Relaxed structures: R-3m PtCoO2(01-12) on F-43m ZnSe(110)

4 cells of PtCoO2(01-12) on 3 of ZnSe(110), with [2-1-10] along [001]; the film is strained by +0.2% and −2.8% in the plane and +1.4% along its normal. The learned potential PET-MAD placed the film on the substrate, for up to three pairs of terminations. DFT then relaxed up to 6 Å on each side of the interface, with the rest of the substrate held and the rest of the film rigid, and the same atoms of each slab alone.

The interface (20 Co, 40 O, 20 Pt, 30 Se and 30 Zn atoms), relaxed in r2SCAN+rVV10:
140
Lattice="0 5.6447 0 -11.9743 0 0 0 0 44.8" pbc="T T F"
Se -7.986 4.357 7.16
Se -3.995 4.357 7.16
Se -0.003 4.357 7.16
Zn -9.983 3.236 7.793
Zn -5.992 3.236 7.793
Zn -2 3.236 7.793
Zn -7.982 5.633 9.229
Zn -3.991 5.633 9.229
Zn 0.001 5.633 9.229
Se -9.979 1.408 9.33
Se -5.988 1.408 9.33
Se -1.996 1.408 9.33
Zn -9.977 2.833 11.329
Zn -5.986 2.833 11.329
Zn -1.994 2.833 11.329
Se -7.982 4.252 11.285
Se -3.991 4.252 11.285
Se 0 4.252 11.285
Zn -7.983 0 13.298
Zn -3.991 0 13.298
Zn 0 0 13.298
Se -9.979 1.411 13.298
Se -5.987 1.411 13.298
Se -1.996 1.411 13.298
Zn -9.979 2.822 15.294
Zn -5.987 2.822 15.294
Zn -1.996 2.822 15.294
Se -7.983 4.234 15.294
Se -3.991 4.234 15.294
Se 0 4.234 15.294
Zn -7.983 0 17.29
Zn -3.991 0 17.29
Zn 0 0 17.29
Se -9.979 1.411 17.29
Se -5.987 1.411 17.29
Se -1.996 1.411 17.29
Zn -9.979 2.822 19.285
Zn -5.987 2.822 19.285
Zn -1.996 2.822 19.285
Se -7.983 4.234 19.285
Se -3.991 4.234 19.285
Se 0 4.234 19.285
Zn -3.923 0.064 21.227
Se -6.001 1.333 21.165
Se -9.989 1.43 21.332
Se -1.923 1.416 21.29
Zn -11.941 5.575 21.348
Zn -8.04 5.636 21.271
Zn -5.947 2.879 22.98
Se -3.964 4.204 23.123
Zn -2.01 2.802 23.325
Se -7.929 4.247 23.274
Zn -9.885 2.784 23.402
Se -11.927 4.144 23.383
Se -5.717 1.652 25.005
Zn -7.621 0.21 25.055
Se -2.234 1.166 25.107
Zn -4.254 5.437 25.16
Zn -0.047 0.052 25.259
Se -9.807 1.352 25.393
O -7.187 5.378 27
O -7.205 2.636 27.13
O -1.082 2.657 27.135
O -1.093 5.35 27.124
Co -2.164 1.203 27.537
Co -8.262 1.209 27.625
Pt -5.243 5.368 27.575
Pt -5.314 2.583 27.662
Co -8.212 3.996 27.697
Co -2.182 3.988 27.673
Pt -11.235 2.612 27.777
Pt -11.219 5.383 27.765
O -3.353 2.571 28.145
O -3.339 5.42 28.142
O -9.326 5.418 28.235
O -9.33 2.601 28.27
O -7.705 1.169 29.449
O -1.734 1.169 29.441
O -7.712 4.007 29.485
O -1.74 3.994 29.474
Pt -5.825 1.162 30.019
Co -8.809 2.583 30.042
Co -2.841 2.572 29.99
Pt -5.818 3.997 30.014
Co -8.817 5.415 30.029
Co -2.843 5.412 29.991
Pt -11.833 1.172 30.066
Pt -11.83 3.99 30.063
O -9.928 1.175 30.599
O -3.941 1.169 30.577
O -9.929 3.995 30.601
O -3.938 3.991 30.577
O -2.31 2.58 31.829
O -8.293 5.405 31.849
O -2.309 5.404 31.829
O -8.292 2.581 31.855
Co -9.399 1.17 32.404
Co -3.412 1.17 32.404
Pt -6.406 2.581 32.401
Pt -0.418 2.581 32.401
Co -9.399 3.993 32.404
Co -3.412 3.993 32.404
Pt -6.406 5.404 32.401
Pt -0.418 5.404 32.401
O -10.501 2.581 32.959
O -4.514 2.581 32.959
O -10.501 5.404 32.959
O -4.514 5.404 32.959
O -8.862 1.17 34.203
O -2.875 1.17 34.203
O -8.862 3.992 34.203
O -2.875 3.992 34.203
Pt -6.966 1.169 34.737
Pt -0.979 1.169 34.737
Pt -6.966 3.991 34.737
Pt -0.979 3.991 34.737
Co -9.957 2.58 34.78
Co -3.969 2.58 34.78
Co -9.957 5.402 34.78
Co -3.969 5.402 34.78
O -11.059 1.169 35.325
O -5.072 1.169 35.325
O -11.059 3.991 35.325
O -5.072 3.991 35.325
O -9.43 2.579 36.602
O -3.443 2.579 36.602
O -9.43 5.401 36.602
O -3.443 5.401 36.602
Co -10.605 1.166 37.125
Co -4.618 1.166 37.125
Pt -7.501 2.581 37.073
Pt -1.514 2.581 37.073
Co -10.605 3.989 37.125
Co -4.618 3.989 37.125
Pt -7.501 5.404 37.073
Pt -1.514 5.404 37.073
O -11.641 2.578 37.688
O -5.654 2.578 37.688
O -11.641 5.4 37.688
O -5.654 5.4 37.688

The strained slab of R-3m PtCoO2(01-12) alone (20 Co, 40 O and 20 Pt atoms), relaxed in r2SCAN+rVV10:
80
Lattice="0 5.6447 0 -11.9743 0 0 0 0 24" pbc="T T F"
O -7.068 2.559 6.698
O -1.081 2.559 6.698
O -7.068 5.381 6.698
O -1.081 5.381 6.698
Co -8.102 1.148 7.26
Co -2.115 1.148 7.26
Pt -11.204 2.559 7.309
Pt -5.216 2.559 7.309
Co -8.102 3.97 7.26
Co -2.115 3.97 7.26
Pt -11.204 5.382 7.309
Pt -5.216 5.382 7.309
O -9.274 2.559 7.791
O -3.286 2.559 7.791
O -9.273 5.381 7.791
O -3.286 5.381 7.791
O -7.664 1.148 9.072
O -1.676 1.148 9.072
O -7.664 3.97 9.072
O -1.677 3.97 9.072
Pt -11.768 1.148 9.646
Pt -5.78 1.148 9.646
Co -8.771 2.559 9.61
Co -2.785 2.559 9.61
Pt -11.768 3.97 9.646
Pt -5.78 3.97 9.646
Co -8.772 5.381 9.61
Co -2.784 5.381 9.61
O -9.877 1.148 10.188
O -3.89 1.148 10.188
O -9.877 3.97 10.188
O -3.889 3.97 10.188
O -8.243 2.559 11.441
O -2.256 2.559 11.441
O -8.243 5.381 11.441
O -2.256 5.381 11.441
Co -9.347 1.148 12.002
Co -3.36 1.148 12.002
Pt -6.354 2.558 12
Pt -0.367 2.558 12
Co -9.347 3.97 12.002
Co -3.36 3.97 12.002
Pt -6.354 5.381 12
Pt -0.367 5.381 12
O -10.45 2.559 12.558
O -4.462 2.559 12.558
O -10.45 5.381 12.558
O -4.462 5.381 12.558
O -8.81 1.147 13.802
O -2.823 1.147 13.802
O -8.81 3.969 13.802
O -2.823 3.969 13.802
Pt -6.915 1.146 14.336
Pt -0.927 1.146 14.336
Pt -6.915 3.968 14.336
Pt -0.927 3.968 14.336
Co -9.905 2.557 14.379
Co -3.917 2.557 14.379
Co -9.905 5.38 14.379
Co -3.917 5.38 14.379
O -11.008 1.146 14.924
O -5.02 1.146 14.924
O -11.008 3.969 14.924
O -5.02 3.969 14.924
O -9.378 2.556 16.201
O -3.391 2.556 16.201
O -9.378 5.379 16.201
O -3.391 5.379 16.201
Co -10.553 1.143 16.724
Co -4.566 1.143 16.724
Pt -7.449 2.559 16.672
Pt -1.462 2.559 16.672
Co -10.553 3.966 16.724
Co -4.566 3.966 16.724
Pt -7.449 5.381 16.672
Pt -1.462 5.381 16.672
O -11.589 2.555 17.287
O -5.602 2.555 17.287
O -11.589 5.377 17.287
O -5.602 5.377 17.287
